Relaxed point defects in Sc4N2S3 (C2/m)

Each is one defect in a periodic cell, named by the atoms that it adds and removes. Nearby atoms may have rearranged, and its site needn't be the most stable one. Unless it was free, the lattice is the bulk crystal's, which may come from another functional.

Sc in place of one N atom (N11S18Sc25, charge +4, atomic moments summing to 1.2 μB), loosely relaxed in r2SCAN:
54
Lattice="5.6075 -3.5808 -7.2516 6.488 -3.5808 7.2414 0 -10.7425 0" pbc="T T T"
S 5.616 -14.28 -7.186
Sc 6.217 -7.135 -4.853
Sc 6.441 -14.276 -4.81
Sc 6.456 -10.694 -4.706
N 5.143 -8.923 -4.608
N 5.187 -5.244 -4.551
N 5.261 -12.558 -4.518
N 6.608 -7.113 -2.757
N 6.345 -10.669 -2.644
Sc 5.015 -12.278 -2.492
Sc 5.174 -8.902 -2.547
Sc 5.102 -5.513 -2.53
S 9.334 -16.11 -1.691
S 9.311 -12.517 -1.651
S 9.377 -8.825 -1.677
S 3.396 -3.559 -1.654
S 3.346 -7.102 -1.571
S 3.298 -10.675 -1.531
Sc 7.626 -10.674 -1.09
Sc 1.551 -5.31 -1.107
Sc 1.621 -1.813 -1.077
Sc 1.605 -8.853 -1.027
Sc 7.572 -7.119 -0.896
Sc 7.812 -14.287 -0.768
S 6.066 -12.51 -0.066
S 11.984 -10.683 -0.055
S 6.03 -5.292 -0.052
S 12.056 -14.279 0.019
S 5.988 -8.912 0.001
Sc 4.46 -3.534 0.873
Sc 10.415 -12.502 1.047
Sc 4.413 -10.69 1.095
Sc 10.408 -8.863 1.104
Sc 4.405 -7.113 1.092
Sc 10.502 -16.082 1.162
S 8.698 -10.684 1.536
S 8.685 -14.306 1.632
S 2.67 -8.908 1.624
S 8.707 -7.082 1.611
S 2.66 -5.246 1.675
S 2.657 -1.809 1.663
Sc 6.887 -8.916 2.533
Sc 6.826 -5.363 2.548
Sc 6.831 -12.455 2.559
N 5.66 -10.709 2.648
N 5.654 -7.103 2.637
N 5.338 -3.514 2.771
Sc 3.247 -3.528 3.611
N 6.896 -12.463 4.609
N 6.804 -8.904 4.599
N 6.898 -5.35 4.594
Sc 5.6 -10.683 4.719
Sc 5.582 -7.132 4.693
Sc 5.856 -3.534 4.835

Sc in place of one N atom (N11S18Sc25, charge +6), loosely relaxed in r2SCAN:
54
Lattice="5.6075 -3.5808 -7.2516 6.488 -3.5808 7.2414 0 -10.7425 0" pbc="T T T"
Sc 6.463 -14.118 -5.117
Sc 6.443 -7.41 -4.907
Sc 6.524 -10.738 -4.717
N 5.23 -8.955 -4.593
N 5.292 -12.553 -4.541
N 5.564 -5.146 -4.416
Sc 7.752 -5.514 -3.372
N 6.677 -7.053 -2.726
N 6.349 -10.708 -2.645
Sc 4.971 -12.266 -2.521
Sc 5.178 -8.985 -2.524
Sc 4.863 -5.58 -2.535
S 3.398 -3.581 -1.7
S 9.283 -12.603 -1.589
S 3.275 -10.682 -1.602
S 3.295 -7.214 -1.611
S 9.333 -16.048 -1.474
S 9.406 -8.943 -1.469
Sc 1.567 -1.814 -1.183
Sc 7.641 -10.736 -1.088
Sc 1.488 -8.927 -1.109
Sc 1.545 -5.348 -1.091
Sc 7.695 -7.263 -0.833
Sc 7.865 -14.237 -0.423
S 6.068 -5.294 -0.186
S 6.053 -12.557 -0.106
S 11.992 -7.146 -0.076
S 12.053 -14.305 0.014
S 12.036 -10.696 -0.019
S 6.035 -8.945 -0.023
Sc 4.444 -7.145 1.048
Sc 4.472 -3.599 1.004
Sc 10.47 -12.488 1.064
Sc 4.475 -10.707 1.054
Sc 10.494 -16.073 1.166
Sc 10.521 -8.922 1.185
S 2.699 -1.792 1.448
S 2.731 -8.932 1.611
S 8.777 -7.134 1.642
S 2.698 -5.369 1.554
S 8.799 -10.693 1.687
S 8.806 -14.289 1.822
Sc 6.909 -8.935 2.549
Sc 6.873 -5.386 2.533
Sc 6.873 -12.482 2.575
N 5.658 -10.724 2.629
N 5.674 -7.132 2.595
N 5.656 -3.568 2.588
N 6.738 -12.528 4.604
N 6.785 -8.913 4.608
N 6.785 -5.372 4.57
Sc 5.579 -3.615 4.643
Sc 5.601 -10.681 4.705
Sc 5.542 -7.153 4.662

Sc in place of one N atom (N11S18Sc25, charge +5, atomic moments summing to 0.5 μB), relaxed in r2SCAN:
54
Lattice="5.6075 -3.5808 -7.2516 6.488 -3.5808 7.2414 0 -10.7425 0" pbc="T T T"
S 5.619 -14.281 -7.183
Sc 6.209 -7.135 -4.864
Sc 6.438 -14.274 -4.806
Sc 6.45 -10.698 -4.707
N 5.145 -8.918 -4.603
N 5.262 -12.558 -4.521
N 5.19 -5.253 -4.548
N 6.665 -7.108 -2.767
N 6.337 -10.669 -2.642
Sc 5.006 -12.282 -2.497
Sc 5.165 -8.916 -2.546
Sc 5.105 -5.513 -2.531
S 9.338 -16.118 -1.672
S 9.306 -12.517 -1.653
S 9.371 -8.817 -1.682
S 3.4 -3.56 -1.654
S 3.355 -7.099 -1.566
S 3.3 -10.676 -1.522
Sc 7.627 -10.679 -1.104
Sc 1.547 -5.313 -1.11
Sc 1.619 -1.812 -1.082
Sc 1.611 -8.849 -1.03
Sc 7.571 -7.139 -0.874
Sc 7.834 -14.277 -0.763
S 6.063 -12.52 -0.064
S 11.982 -10.682 -0.06
S 6.036 -5.284 -0.054
S 12.056 -14.279 0.018
S 5.988 -8.908 -0.001
Sc 4.452 -3.521 0.849
Sc 10.416 -12.502 1.051
Sc 4.405 -10.683 1.107
Sc 10.408 -8.865 1.108
Sc 4.389 -7.121 1.108
Sc 10.504 -16.081 1.158
S 8.696 -10.686 1.525
S 8.682 -14.304 1.635
S 2.671 -8.908 1.631
S 8.706 -7.083 1.611
S 2.656 -5.24 1.666
S 2.659 -1.814 1.664
Sc 6.896 -8.918 2.533
Sc 6.836 -5.376 2.546
Sc 6.843 -12.434 2.556
N 5.665 -10.707 2.644
N 5.657 -7.101 2.631
N 5.265 -3.512 2.784
Sc 3.254 -3.529 3.607
N 6.896 -12.468 4.604
N 6.797 -8.904 4.599
N 6.894 -5.343 4.588
Sc 5.603 -10.683 4.719
Sc 5.584 -7.134 4.689
Sc 5.869 -3.53 4.848

Sc in place of one N atom (N11S18Sc25, charge +3, atomic moments summing to 0.6 μB), loosely relaxed in r2SCAN:
54
Lattice="5.6075 -3.5808 -7.2516 6.488 -3.5808 7.2414 0 -10.7425 0" pbc="T T T"
S 5.588 -10.714 -7.209
Sc 6.416 -14.228 -4.865
Sc 6.334 -7.282 -4.873
Sc 6.498 -10.722 -4.703
N 5.177 -8.935 -4.582
N 5.296 -5.311 -4.59
N 5.264 -12.551 -4.514
Sc 8.147 -5.609 -3.355
N 6.757 -6.975 -2.743
N 6.367 -10.695 -2.64
Sc 5.122 -5.444 -2.56
Sc 5.041 -12.322 -2.486
Sc 5.156 -8.978 -2.528
S 3.375 -7.152 -1.653
S 3.412 -3.56 -1.671
S 9.335 -12.566 -1.613
S 3.295 -10.689 -1.633
S 9.391 -8.918 -1.554
S 9.476 -16.102 -1.347
Sc 1.583 -1.813 -1.156
Sc 7.645 -10.723 -1.064
Sc 1.561 -8.895 -1.069
Sc 1.611 -5.343 -1.098
Sc 7.726 -14.277 -0.752
Sc 7.641 -7.23 -0.825
S 6.034 -12.529 -0.059
S 12.036 -10.733 -0.052
S 12.069 -17.883 -0.004
S 6.007 -8.942 -0.019
S 6.021 -5.346 -0.045
Sc 10.435 -12.52 1.046
Sc 4.45 -10.696 1.048
Sc 4.459 -3.597 1.005
Sc 10.467 -8.936 1.078
Sc 4.413 -7.14 1.057
Sc 10.494 -16.084 1.173
S 2.644 -1.777 1.417
S 8.707 -10.725 1.587
S 2.665 -8.942 1.582
S 8.731 -7.14 1.648
S 2.652 -5.335 1.566
S 8.7 -14.317 1.653
Sc 6.88 -8.937 2.545
Sc 6.833 -5.375 2.52
Sc 6.85 -12.498 2.573
N 5.641 -7.154 2.624
N 5.602 -10.738 2.661
N 5.569 -3.533 2.666
N 6.813 -12.507 4.617
N 6.832 -8.927 4.596
N 6.818 -5.375 4.568
Sc 5.643 -10.676 4.737
Sc 5.564 -7.156 4.682
Sc 5.66 -3.609 4.73

Sc in place of one S atom (N12S17Sc25, charge +1), loosely relaxed in r2SCAN:
54
Lattice="5.6075 -3.5808 -7.2516 6.488 -3.5808 7.2414 0 -10.7425 0" pbc="T T T"
S 5.607 -10.779 -7.241
Sc 6.577 -14.332 -4.691
Sc 6.562 -10.734 -4.712
Sc 6.54 -7.177 -4.731
N 5.346 -12.563 -4.601
N 5.294 -8.957 -4.621
N 5.335 -5.353 -4.607
N 6.478 -10.723 -2.659
N 6.46 -7.174 -2.674
N 6.476 -14.337 -2.641
Sc 5.204 -8.964 -2.568
Sc 5.213 -5.363 -2.553
Sc 5.241 -12.538 -2.54
S 3.379 -10.755 -1.66
S 9.403 -12.518 -1.603
S 3.348 -7.175 -1.629
S 3.345 -3.57 -1.643
S 9.448 -16.13 -1.406
S 9.528 -8.874 -1.377
Sc 7.664 -10.745 -1.069
Sc 1.602 -9.011 -1.137
Sc 7.586 -7.172 -1.074
Sc 1.602 -5.388 -1.081
Sc 1.581 -1.745 -1.117
Sc 7.652 -14.288 -1.044
Sc 10.91 -7.009 -0.086
S 6.045 -12.509 -0.033
S 6.07 -8.957 -0.021
S 6.067 -5.393 -0.036
S 0.014 -3.563 -0.01
Sc 4.415 -3.585 0.949
Sc 10.549 -12.527 1.048
Sc 4.427 -10.729 1.039
Sc 4.457 -7.179 1.041
Sc 10.393 -9.27 1.304
Sc 10.362 -15.717 1.386
S 2.695 -8.957 1.505
S 2.712 -1.793 1.517
S 8.625 -10.856 1.648
S 8.94 -7.143 1.61
S 2.738 -5.379 1.574
S 8.598 -14.153 1.656
Sc 6.815 -12.499 2.52
Sc 6.896 -8.988 2.525
Sc 6.939 -5.42 2.461
N 5.659 -3.626 2.507
N 5.708 -7.192 2.603
N 5.609 -10.714 2.651
N 6.842 -5.38 4.524
Sc 5.596 -3.66 4.459
N 6.751 -12.602 4.596
N 6.85 -8.976 4.588
Sc 5.606 -10.729 4.715
Sc 5.658 -7.183 4.666

Sc in place of one S atom (N12S17Sc25, charge +3), relaxed in r2SCAN:
54
Lattice="5.6075 -3.5808 -7.2516 6.488 -3.5808 7.2414 0 -10.7425 0" pbc="T T T"
S 5.659 -10.754 -7.19
Sc 6.252 -7.174 -4.814
Sc 6.486 -14.303 -4.7
Sc 6.478 -10.761 -4.677
N 5.29 -12.549 -4.577
N 5.229 -5.338 -4.59
N 5.199 -8.966 -4.548
Sc 8.897 -7.121 -3.548
N 6.806 -7.139 -2.729
N 6.474 -14.328 -2.63
N 6.441 -10.743 -2.606
Sc 5.22 -12.543 -2.5
Sc 5.251 -8.998 -2.497
Sc 5.293 -5.346 -2.529
S 9.473 -16.206 -1.564
S 9.441 -12.537 -1.57
S 9.462 -8.856 -1.599
S 3.416 -10.765 -1.452
S 3.484 -7.122 -1.508
S 3.423 -3.609 -1.54
Sc 7.717 -14.316 -1.069
Sc 7.705 -10.749 -1.057
Sc 1.777 -8.897 -0.974
Sc 1.644 -5.38 -1.046
Sc 1.722 -1.851 -0.989
Sc 7.629 -7.174 -0.802
S 12.083 -10.733 -0.009
S 6.123 -12.535 0.06
S 6.067 -8.963 0.052
S 6.089 -5.364 0.064
Sc 4.547 -3.568 0.955
Sc 10.514 -16.093 1.136
Sc 10.453 -12.572 1.096
Sc 10.468 -8.925 1.097
Sc 4.49 -10.746 1.166
Sc 4.467 -7.167 1.173
S 8.72 -14.343 1.638
S 8.764 -10.743 1.58
S 2.728 -8.966 1.648
S 8.776 -7.134 1.652
S 2.728 -1.855 1.71
S 2.744 -5.291 1.753
Sc 6.927 -12.514 2.64
Sc 6.972 -8.966 2.591
Sc 6.919 -5.388 2.635
N 5.743 -10.757 2.72
N 5.74 -7.153 2.706
N 5.379 -3.559 2.889
N 6.994 -12.529 4.7
N 6.902 -8.958 4.651
N 6.969 -5.377 4.687
Sc 5.706 -10.735 4.791
Sc 5.682 -7.183 4.762
Sc 5.95 -3.571 4.979

Sc in place of one S atom (N12S17Sc25, charge +5), loosely relaxed in r2SCAN:
54
Lattice="5.6075 -3.5808 -7.2516 6.488 -3.5808 7.2414 0 -10.7425 0" pbc="T T T"
Sc 6.512 -7.17 -4.852
Sc 6.487 -14.382 -4.82
Sc 6.477 -10.694 -4.817
N 5.281 -5.341 -4.764
N 5 -12.614 -4.66
N 5.294 -8.978 -4.741
Sc 3.045 -12.589 -3.939
N 6.543 -14.364 -2.776
N 6.512 -10.737 -2.771
N 6.396 -7.154 -2.78
Sc 5.196 -8.938 -2.668
Sc 5.173 -5.389 -2.686
Sc 5.51 -12.562 -2.527
S 3.332 -10.778 -1.898
S 9.542 -16.141 -1.81
S 3.369 -3.446 -1.833
S 9.459 -8.93 -1.659
S 3.278 -7.25 -1.743
S 9.4 -12.496 -1.644
Sc 7.746 -14.408 -1.195
Sc 7.699 -10.685 -1.161
Sc 7.631 -7.144 -1.248
Sc 1.685 -5.334 -1.229
Sc 1.444 -1.572 -0.991
Sc 1.79 -9.115 -0.716
S 6.001 -5.339 -0.164
S 6.117 -12.542 -0.064
S 6.06 -8.966 -0.098
Sc 10.851 -16.38 0.476
Sc 4.455 -7.157 0.934
Sc 10.531 -12.564 0.958
Sc 10.498 -9.019 0.961
Sc 4.555 -10.765 1.106
Sc 4.429 -3.529 1.051
S 8.803 -7.094 1.441
S 2.723 -5.353 1.424
S 8.798 -14.432 1.489
S 8.802 -10.77 1.514
S 2.716 -1.736 1.454
S 2.746 -8.991 1.6
Sc 6.987 -12.562 2.243
Sc 6.726 -5.334 2.314
Sc 6.989 -8.927 2.423
N 5.687 -7.167 2.508
N 5.828 -10.849 2.646
N 5.721 -3.442 2.644
N 7.012 -5.358 4.403
N 6.855 -8.905 4.483
Sc 5.494 -10.448 4.637
Sc 5.692 -7.131 4.579
Sc 5.618 -3.779 4.737
N 6.692 -14.104 6.799
S 6.595 -10.793 7.025
S 6.514 -7.139 7.124

Sc in place of one S atom (N12S17Sc25, charge -1), relaxed in r2SCAN:
54
Lattice="5.6075 -3.5808 -7.2516 6.488 -3.5808 7.2414 0 -10.7425 0" pbc="T T T"
Sc 6.53 -10.714 -4.751
Sc 6.523 -7.181 -4.776
Sc 6.519 -14.218 -4.71
N 5.355 -5.334 -4.671
N 5.307 -12.485 -4.581
N 5.289 -8.926 -4.608
N 6.537 -14.289 -2.66
N 6.591 -10.677 -2.67
N 6.572 -7.142 -2.685
Sc 5.312 -8.911 -2.562
Sc 5.364 -5.357 -2.573
Sc 5.342 -12.467 -2.54
S 3.526 -10.63 -1.812
S 3.493 -3.692 -1.751
S 3.409 -7.168 -1.656
Sc 1.991 -1.761 -1.618
S 9.419 -16.11 -1.455
S 9.409 -12.504 -1.534
Sc 1.594 -9.033 -1.127
S 9.597 -8.843 -1.122
Sc 1.611 -5.433 -1.135
Sc 7.671 -14.292 -0.995
Sc 7.692 -10.696 -0.99
Sc 7.64 -7.12 -0.985
S 6.057 -12.492 -0.023
S 6.05 -8.919 0.002
S 0.003 -7.209 -0.005
S 6.03 -5.344 -0.001
S 0.033 -3.761 -0.023
Sc 4.403 -3.525 0.936
Sc 4.44 -10.707 0.971
Sc 4.415 -7.137 1
Sc 10.505 -16.173 1.112
Sc 10.49 -12.568 1.105
S 2.477 -1.699 1.117
S 2.668 -8.958 1.478
S 2.695 -5.336 1.512
S 8.696 -14.322 1.652
S 8.623 -10.818 1.696
Sc 10.068 -8.842 1.65
S 8.538 -6.99 1.857
Sc 6.812 -12.514 2.518
Sc 6.733 -8.922 2.54
N 5.541 -10.731 2.645
Sc 6.696 -5.31 2.574
N 5.51 -3.502 2.622
N 5.523 -7.13 2.694
N 6.797 -12.509 4.568
N 6.806 -8.95 4.576
Sc 5.582 -10.737 4.727
N 6.698 -5.284 4.682
Sc 5.529 -3.448 4.686
Sc 5.569 -7.18 4.763
Sc 6.47 -4.869 7.222

Sc in place of one S atom (N12S17Sc25, charge +2, atomic moments summing to 0.8 μB), loosely relaxed in r2SCAN:
54
Lattice="5.6075 -3.5808 -7.2516 6.488 -3.5808 7.2414 0 -10.7425 0" pbc="T T T"
Sc 6.461 -14.358 -4.799
Sc 6.466 -10.767 -4.784
Sc 6.509 -7.198 -4.81
N 5.284 -8.992 -4.677
N 5.291 -5.378 -4.716
N 5.038 -12.578 -4.592
N 6.533 -14.382 -2.742
N 6.536 -10.751 -2.726
N 6.452 -7.192 -2.744
Sc 5.237 -5.407 -2.651
Sc 5.247 -8.977 -2.615
Sc 5.461 -12.562 -2.495
S 9.463 -16.187 -1.669
S 3.392 -10.842 -1.729
S 3.388 -7.187 -1.696
S 3.376 -3.531 -1.734
S 9.457 -12.575 -1.62
S 9.519 -8.942 -1.612
Sc 7.732 -14.395 -1.152
Sc 1.684 -8.982 -1.157
Sc 7.67 -7.194 -1.188
Sc 1.654 -5.397 -1.172
Sc 7.761 -10.744 -1.126
Sc 1.572 -1.79 -0.952
S 6.086 -8.984 -0.078
S 0.067 -7.201 -0.073
S 6.02 -5.402 -0.128
S 6.153 -12.568 -0.024
Sc 10.601 -16.183 0.801
Sc 10.517 -12.575 1.014
Sc 4.503 -10.776 1.033
Sc 10.491 -8.99 1.005
Sc 4.408 -7.226 0.97
Sc 4.444 -3.573 1.001
S 8.784 -10.782 1.541
S 2.654 -9.029 1.46
S 2.714 -5.395 1.464
S 2.711 -1.783 1.518
S 8.796 -14.438 1.576
S 8.782 -7.131 1.579
Sc 6.711 -5.412 2.342
Sc 6.94 -12.562 2.499
Sc 6.921 -8.992 2.458
N 5.72 -10.781 2.59
N 5.632 -7.219 2.572
N 5.643 -3.589 2.59
Sc 9.33 -5.401 3.543
N 7.136 -5.389 4.44
N 6.885 -8.978 4.52
N 6.885 -12.592 4.563
Sc 5.699 -7.207 4.629
Sc 5.72 -3.616 4.648
Sc 5.663 -10.775 4.655
S 6.499 -7.19 7.169

Sc in place of one S atom (N12S17Sc25, charge +4, atomic moments summing to 0.4 μB), relaxed in r2SCAN:
54
Lattice="5.6075 -3.5808 -7.2516 6.488 -3.5808 7.2414 0 -10.7425 0" pbc="T T T"
S 5.655 -10.771 -7.191
Sc 6.263 -7.175 -4.825
Sc 6.522 -14.299 -4.653
Sc 6.49 -10.76 -4.685
N 5.296 -12.567 -4.585
N 5.21 -8.964 -4.558
N 5.243 -5.319 -4.599
Sc 8.889 -7.133 -3.546
N 6.824 -7.143 -2.736
N 6.484 -14.328 -2.615
N 6.439 -10.748 -2.612
Sc 5.226 -12.537 -2.498
Sc 5.262 -8.995 -2.507
Sc 5.306 -5.35 -2.53
S 9.437 -12.536 -1.561
S 9.474 -8.85 -1.569
S 3.436 -3.632 -1.562
S 9.487 -16.214 -1.532
S 3.406 -10.764 -1.464
S 3.496 -7.105 -1.539
Sc 7.698 -10.749 -1.059
Sc 7.723 -14.316 -1.048
Sc 1.822 -8.849 -1.025
Sc 1.632 -5.382 -1.047
Sc 1.768 -1.894 -1.036
Sc 7.63 -7.177 -0.795
S 12.078 -10.711 -0.011
S 6.066 -8.964 0.049
S 6.123 -12.536 0.062
S 6.089 -5.364 0.063
Sc 4.548 -3.57 0.951
Sc 10.459 -12.571 1.094
Sc 10.422 -8.964 1.143
Sc 10.464 -16.052 1.186
Sc 4.49 -10.748 1.161
Sc 4.471 -7.166 1.17
S 8.755 -10.752 1.607
S 2.711 -8.97 1.598
S 8.71 -14.33 1.663
S 8.779 -7.136 1.667
S 2.745 -5.292 1.747
S 2.723 -1.854 1.691
Sc 6.92 -12.501 2.639
Sc 6.958 -8.967 2.599
Sc 6.91 -5.395 2.634
N 5.733 -10.754 2.725
N 5.735 -7.151 2.709
N 5.371 -3.559 2.886
N 6.988 -12.535 4.705
N 6.887 -8.956 4.66
N 6.969 -5.367 4.693
Sc 5.685 -10.731 4.796
Sc 5.667 -7.187 4.767
Sc 5.941 -3.569 4.941

S in place of one N atom (N25S40Sc52, charge +1), relaxed in r2SCAN:
117
Lattice="-11.6552 -1.7904 7.2568 -6.0477 -12.533 0.0051 6.488 -10.7425 7.2414" pbc="T T T"
Sc -1.594 -5.384 1.082
Sc -1.639 -1.812 1.052
S -3.362 -10.745 1.539
S -3.333 -7.172 1.599
S -3.331 -3.593 1.606
Sc -5.244 -12.533 2.255
Sc -5.174 -8.935 2.518
Sc 0.871 -3.601 2.509
N -6.426 -14.32 2.616
N -6.427 -10.743 2.616
Sc -5.151 -5.376 2.563
N -0.353 -5.381 2.642
N -0.366 -8.961 2.659
N -6.396 -7.154 2.653
N -5.263 -16.124 4.589
N -11.28 -14.321 4.633
S -4.853 -12.534 4.588
N -11.282 -10.736 4.629
N 0.787 -10.747 4.617
N -5.259 -8.947 4.592
N 0.797 -7.169 4.605
N -5.236 -5.378 4.623
Sc -0.425 -16.112 4.725
Sc -6.541 -14.456 4.669
Sc -12.507 -12.529 4.739
Sc -0.432 -12.533 4.728
Sc -6.54 -10.612 4.67
Sc -0.423 -8.951 4.724
Sc -6.475 -7.138 4.712
Sc -0.432 -5.399 4.7
Sc -6.455 -3.579 4.736
S -8.27 -12.536 5.647
S -2.276 -17.883 5.666
S -8.315 -16.13 5.672
S -8.315 -8.941 5.671
S 3.768 -8.943 5.653
S -2.27 -7.177 5.666
S -8.311 -5.374 5.653
S -8.312 -1.79 5.654
S -2.224 -14.321 5.812
S -2.223 -10.745 5.811
Sc -10.052 -3.587 6.139
Sc -4.011 -19.685 6.172
Sc -4.027 -16.109 6.169
Sc -10.044 -14.317 6.187
Sc 2.033 -14.324 6.17
Sc -10.044 -10.753 6.181
Sc 2.031 -10.742 6.173
Sc -4.021 -8.956 6.169
Sc -10.064 -7.156 6.173
Sc -4.008 -5.385 6.188
Sc -3.74 -12.533 6.703
S 0.435 -19.688 7.243
S -5.614 -17.896 7.253
S -11.647 -16.113 7.271
S 0.458 -16.119 7.266
S -5.609 -14.321 7.257
S -11.644 -12.536 7.27
S 0.452 -12.532 7.279
S -5.605 -10.741 7.259
S -11.647 -8.96 7.264
S 0.455 -8.936 7.267
S -5.611 -7.168 7.259
S -11.66 -5.373 7.251
Sc -1.201 -21.457 8.299
Sc -1.156 -17.89 8.342
Sc -13.252 -14.324 8.347
Sc -7.21 -12.531 8.334
Sc -13.247 -10.747 8.344
Sc -7.205 -5.367 8.34
Sc -7.207 -19.69 8.36
Sc -7.215 -16.116 8.356
Sc -1.109 -14.351 8.383
Sc -1.11 -10.704 8.381
Sc -7.212 -8.948 8.358
S -2.893 -23.272 8.836
S -2.901 -19.677 8.849
S -15.021 -16.111 8.792
S -8.95 -10.744 8.849
S -8.952 -7.157 8.846
S -8.955 -17.902 8.855
S -2.901 -16.11 8.864
S -8.951 -14.321 8.851
S -2.903 -8.946 8.862
S -2.808 -12.529 9.077
Sc -4.716 -21.472 9.813
Sc -10.792 -19.682 9.809
Sc -4.741 -17.903 9.802
Sc -10.795 -16.108 9.812
Sc -4.759 -14.349 9.807
Sc -10.793 -12.539 9.813
Sc 1.339 -12.529 9.811
Sc -4.757 -10.709 9.809
Sc -10.786 -8.967 9.799
N -5.96 -19.694 9.91
N -12.027 -17.895 9.916
N -5.977 -16.123 9.91
N -12.03 -14.322 9.921
N 0.129 -14.327 9.924
N -5.959 -12.529 9.88
N 0.126 -10.732 9.922
N -5.977 -8.935 9.913
N -10.863 -19.684 11.867
N -4.814 -17.904 11.861
N -10.867 -16.109 11.873
N -4.835 -14.328 11.85
Sc -6.065 -12.53 11.925
N -4.834 -10.732 11.853
Sc -12.099 -21.468 11.977
Sc -6.034 -19.696 11.969
Sc -6.053 -16.125 11.969
S -7.87 -21.483 12.902
S -7.877 -17.905 12.92
S -7.887 -14.325 12.911
Sc -9.612 -23.267 13.39
Sc -9.612 -19.696 13.417
S -5.236 -12.531 14.407

N in place of one S atom (N27S38Sc52, charge -1), relaxed in r2SCAN:
117
Lattice="-11.6552 -1.7904 7.2568 -6.0477 -12.533 0.0051 6.488 -10.7425 7.2414" pbc="T T T"
Sc -1.43 -1.622 0.908
Sc -1.614 -5.34 1.101
S -3.322 -10.738 1.635
S -3.34 -7.156 1.595
S -3.305 -3.523 1.553
Sc -5.19 -12.529 2.416
Sc -5.193 -8.947 2.537
Sc -5.17 -5.357 2.542
Sc 0.861 -3.574 2.527
N -6.385 -14.309 2.594
N -6.388 -10.752 2.592
N -0.356 -8.949 2.645
N -6.408 -7.148 2.657
N -0.36 -5.369 2.652
N -5.233 -12.53 4.543
N -5.249 -16.099 4.596
N -11.303 -14.324 4.613
N -11.287 -10.747 4.611
N 0.8 -10.741 4.601
N -5.257 -8.957 4.596
N 0.804 -7.159 4.606
N -5.248 -5.364 4.607
Sc -0.41 -16.117 4.708
Sc -6.465 -14.295 4.658
Sc -12.534 -12.528 4.72
Sc -0.418 -12.535 4.709
Sc -6.468 -10.764 4.655
Sc -0.423 -8.95 4.707
Sc -6.484 -7.146 4.714
Sc -0.42 -5.365 4.709
Sc -6.494 -3.581 4.721
S -8.308 -12.531 5.649
S 3.775 -8.954 5.612
S -2.261 -17.899 5.659
S -8.305 -16.11 5.662
S -14.377 -14.324 5.737
S -2.257 -14.322 5.664
S -2.261 -10.742 5.663
S -8.302 -8.951 5.667
S -2.265 -7.164 5.662
S -8.334 -5.32 5.713
Sc -4.021 -12.531 6.119
Sc -3.997 -19.694 6.176
Sc -4.011 -16.103 6.157
Sc -10.051 -14.321 6.158
Sc 2.05 -14.333 6.178
Sc -10.046 -10.739 6.167
Sc 2.045 -10.746 6.16
Sc -4.017 -8.96 6.153
Sc -10.026 -7.139 6.161
Sc -4.003 -5.366 6.159
Sc -10.211 -3.416 6.357
S 0.445 -19.681 7.249
S 0.446 -16.125 7.249
S 0.442 -12.533 7.249
S 0.442 -8.953 7.247
S -5.601 -17.9 7.255
S -11.642 -16.111 7.261
N -17.691 -14.324 7.26
S -5.599 -14.309 7.254
S -11.641 -12.532 7.259
S -5.6 -10.756 7.253
S -11.646 -8.94 7.259
S -5.597 -7.166 7.253
S -11.649 -5.384 7.26
Sc -0.995 -21.647 8.155
Sc -1.174 -17.924 8.348
Sc -13.245 -14.319 8.348
Sc -1.152 -14.325 8.342
Sc -13.25 -10.733 8.33
Sc -1.148 -10.743 8.35
Sc -7.188 -8.962 8.349
Sc -7.203 -5.371 8.33
Sc -7.196 -19.7 8.351
Sc -7.181 -16.104 8.354
Sc -7.177 -12.532 8.389
S -2.862 -19.749 8.795
S -8.933 -17.902 8.846
S -2.898 -16.111 8.839
S -8.937 -14.322 8.846
S -8.941 -10.742 8.846
S 3.176 -10.743 8.773
S -2.894 -8.955 8.845
S -14.975 -16.109 8.894
S -2.892 -12.534 8.86
S -8.937 -7.167 8.85
Sc -4.704 -21.484 9.788
Sc -10.779 -19.7 9.799
Sc -4.713 -17.917 9.794
Sc -10.777 -16.116 9.801
Sc -10.783 -12.53 9.799
Sc 1.335 -12.537 9.788
Sc -10.79 -8.948 9.799
N -5.949 -19.701 9.901
N -12.004 -17.906 9.901
N -5.941 -16.109 9.911
N -12 -14.324 9.906
Sc -4.732 -14.299 9.852
N 0.089 -14.318 9.898
Sc -4.734 -10.768 9.851
N 0.105 -10.741 9.895
N -5.952 -8.965 9.912
N -5.965 -12.533 9.966
N -10.839 -19.696 11.857
N -4.791 -17.916 11.851
N -10.845 -16.116 11.863
N -4.813 -14.314 11.915
N -4.814 -10.755 11.915
Sc -12.06 -21.491 11.98
Sc -6.029 -19.708 11.966
Sc -6.006 -16.116 11.971
Sc -6.01 -12.535 12.095
S -7.86 -17.911 12.914
S -7.879 -14.327 12.873
S -7.892 -21.538 12.956
Sc -9.586 -19.727 13.409
Sc -9.768 -23.438 13.599
